Relaxed structures: P63/mmc Ti2AlN(0001) on Pnna GeAsSe(001)

14 cells of Ti2AlN(0001) on 2 of GeAsSe(001), with [1-100] along [100]; the film is strained by −1.2% and −2.1% in the plane and +1.1% along its normal. The learned potential PET-MAD placed the film on the substrate, for up to three pairs of terminations. DFT then relaxed up to 6 Å on each side of the interface, with the rest of the substrate held and the rest of the film rigid, and the same atoms of each slab alone.

The strained slab of P63/mmc Ti2AlN(0001) alone (28 Al, 28 N and 56 Ti atoms), relaxed in r2SCAN+rVV10:
112
Lattice="5.0911 0 0 0 20.3777 0 0 0 25.6" pbc="T T F"
Ti 4.215 0.327 7.093
Ti 1.669 1.782 7.093
Ti 4.215 3.238 7.093
Ti 1.669 4.694 7.093
Ti 4.215 6.149 7.093
Ti 1.669 7.605 7.093
Ti 4.215 9.06 7.093
Ti 1.669 10.516 7.093
Ti 4.215 11.971 7.093
Ti 1.669 13.427 7.093
Ti 4.215 14.882 7.093
Ti 1.669 16.338 7.093
Ti 4.215 17.794 7.093
Ti 1.669 19.249 7.093
N 0.817 0.327 8.247
N 3.362 1.782 8.247
N 0.817 3.238 8.247
N 3.362 4.694 8.247
N 0.817 6.149 8.247
N 3.362 7.605 8.247
N 0.817 9.06 8.247
N 3.362 10.516 8.247
N 0.817 11.971 8.247
N 3.362 13.427 8.247
N 0.817 14.882 8.247
N 3.362 16.338 8.247
N 0.817 17.794 8.247
N 3.362 19.249 8.247
Ti 2.511 0.327 9.428
Ti 5.057 1.783 9.428
Ti 2.511 3.238 9.428
Ti 5.057 4.694 9.428
Ti 2.511 6.149 9.428
Ti 5.057 7.605 9.428
Ti 2.511 9.06 9.428
Ti 5.057 10.516 9.428
Ti 2.511 11.971 9.428
Ti 5.057 13.427 9.428
Ti 2.511 14.883 9.428
Ti 5.057 16.338 9.428
Ti 2.511 17.794 9.428
Ti 5.057 19.249 9.428
Al 4.204 0.329 11.682
Al 1.658 1.784 11.682
Al 4.204 3.24 11.682
Al 1.658 4.695 11.682
Al 4.204 6.151 11.682
Al 1.658 7.606 11.682
Al 4.204 9.062 11.682
Al 1.658 10.518 11.682
Al 4.204 11.973 11.682
Al 1.658 13.429 11.682
Al 4.204 14.884 11.682
Al 1.658 16.34 11.682
Al 4.204 17.795 11.682
Al 1.658 19.251 11.682
Ti 2.51 0.327 13.902
Ti 5.056 1.782 13.902
Ti 2.51 3.238 13.902
Ti 5.056 4.693 13.902
Ti 2.51 6.149 13.902
Ti 5.056 7.604 13.902
Ti 2.51 9.06 13.902
Ti 5.056 10.515 13.902
Ti 2.51 11.971 13.902
Ti 5.056 13.427 13.902
Ti 2.51 14.882 13.902
Ti 5.056 16.338 13.902
Ti 2.51 17.793 13.902
Ti 5.056 19.249 13.902
N 0.816 0.326 15.084
N 3.361 1.782 15.084
N 0.816 3.237 15.084
N 3.361 4.693 15.084
N 0.816 6.148 15.084
N 3.361 7.604 15.084
N 0.816 9.059 15.084
N 3.361 10.515 15.084
N 0.816 11.97 15.084
N 3.361 13.426 15.084
N 0.816 14.882 15.084
N 3.361 16.337 15.084
N 0.816 17.793 15.084
N 3.361 19.248 15.084
Ti 4.214 0.325 16.267
Ti 1.668 1.78 16.267
Ti 4.214 3.236 16.267
Ti 1.668 4.691 16.267
Ti 4.214 6.147 16.267
Ti 1.668 7.602 16.267
Ti 4.214 9.058 16.267
Ti 1.668 10.513 16.267
Ti 4.214 11.969 16.267
Ti 1.668 13.425 16.267
Ti 4.214 14.88 16.267
Ti 1.668 16.336 16.267
Ti 4.214 17.791 16.267
Ti 1.668 19.247 16.267
Al 2.528 0.321 18.506
Al 5.074 1.777 18.506
Al 2.528 3.233 18.506
Al 5.074 4.688 18.506
Al 2.528 6.144 18.506
Al 5.074 7.599 18.506
Al 2.528 9.055 18.506
Al 5.074 10.51 18.506
Al 2.528 11.966 18.506
Al 5.074 13.421 18.506
Al 2.528 14.877 18.506
Al 5.074 16.333 18.506
Al 2.528 17.788 18.506
Al 5.074 19.244 18.506
